Relaxed structures from a DFT study of the gas-phase reaction Al(CH3CH(CH3)O)(CH3)2 + SiH3NHSiH3 → Al(CH3CH(CH3)O)(N(SiH3)2)(CH3) + CH4; second reactant: a molecular model of an imide bridge, surface modeled: silicon nitride

They can include metastable forms and fragments. Learned potentials proposed many of the starting structures.

A free molecule (7 H, 1 N and 2 Si atoms, singlet), relaxed in ωB97X-D3(BJ):
10
pbc="F F F"
Si 0.867 0.362 -1.239
H 0.178 1.675 -1.209
H 2.325 0.576 -1.023
H 0.709 -0.261 -2.582
N 0.154 -0.626 -0.017
H 0.46 -1.59 0.007
Si -0.928 -0.147 1.239
H -0.284 -0.154 2.583
H -1.386 1.23 0.933
H -2.097 -1.066 1.308

A free molecule (1 Al, 4 C, 16 H, 1 N, 1 O and 2 Si atoms, singlet), relaxed in ωB97X-D3(BJ):
25
pbc="F F F"
Al -0.212 0.784 -0.459
C 0.034 2.699 -0.297
H 0.555 3.109 -1.179
H -0.936 3.221 -0.236
H 0.619 2.967 0.597
C 0.311 -0.765 2.993
H -0.597 -0.149 3.095
H 0.872 -0.714 3.939
H 0 -1.808 2.823
C 1.161 -0.278 1.824
H 1.447 0.776 2.014
C 2.434 -1.101 1.656
H 3.056 -1.057 2.565
H 2.177 -2.154 1.457
H 3.029 -0.727 0.809
O 0.401 -0.354 0.631
Si -1.23 -1.752 -1.747
H -2.026 -2.169 -2.938
H -1.924 -2.246 -0.53
H 0.103 -2.403 -1.829
N -1.113 -0.024 -1.772
Si -1.869 0.829 -3.06
H -3.339 0.593 -3.096
H -1.319 0.436 -4.386
H -1.634 2.287 -2.87

The reactants' complex (1 Al, 5 C, 20 H, 1 N, 1 O and 2 Si atoms, singlet), relaxed in ωB97X-D3(BJ):
30
pbc="F F F"
Al -0.078 0.704 0.822
C 0.798 0.839 2.566
H 0.185 1.398 3.295
H 1.762 1.373 2.494
H 1.015 -0.15 3.008
C -0.648 2.298 -0.173
H -1.097 2.046 -1.151
H -1.394 2.893 0.383
H 0.197 2.978 -0.376
C 2.609 0.44 -0.835
H 2.229 1.435 -0.554
H 3.12 0.002 0.037
H 3.349 0.584 -1.638
C 1.478 -0.473 -1.298
H 0.966 0 -2.159
C 1.99 -1.844 -1.723
H 2.735 -1.745 -2.528
H 1.17 -2.478 -2.093
H 2.459 -2.355 -0.868
O 0.529 -0.617 -0.246
Si -3.257 0.223 0.925
H -4.271 -0.771 1.348
H -3.261 1.36 1.878
H -3.513 0.696 -0.452
N -1.643 -0.503 0.939
H -1.523 -1.085 1.766
Si -1.316 -1.538 -0.551
H -2.743 -2.061 -0.644
H -1.251 -0.843 -1.862
H -0.594 -2.807 -0.311
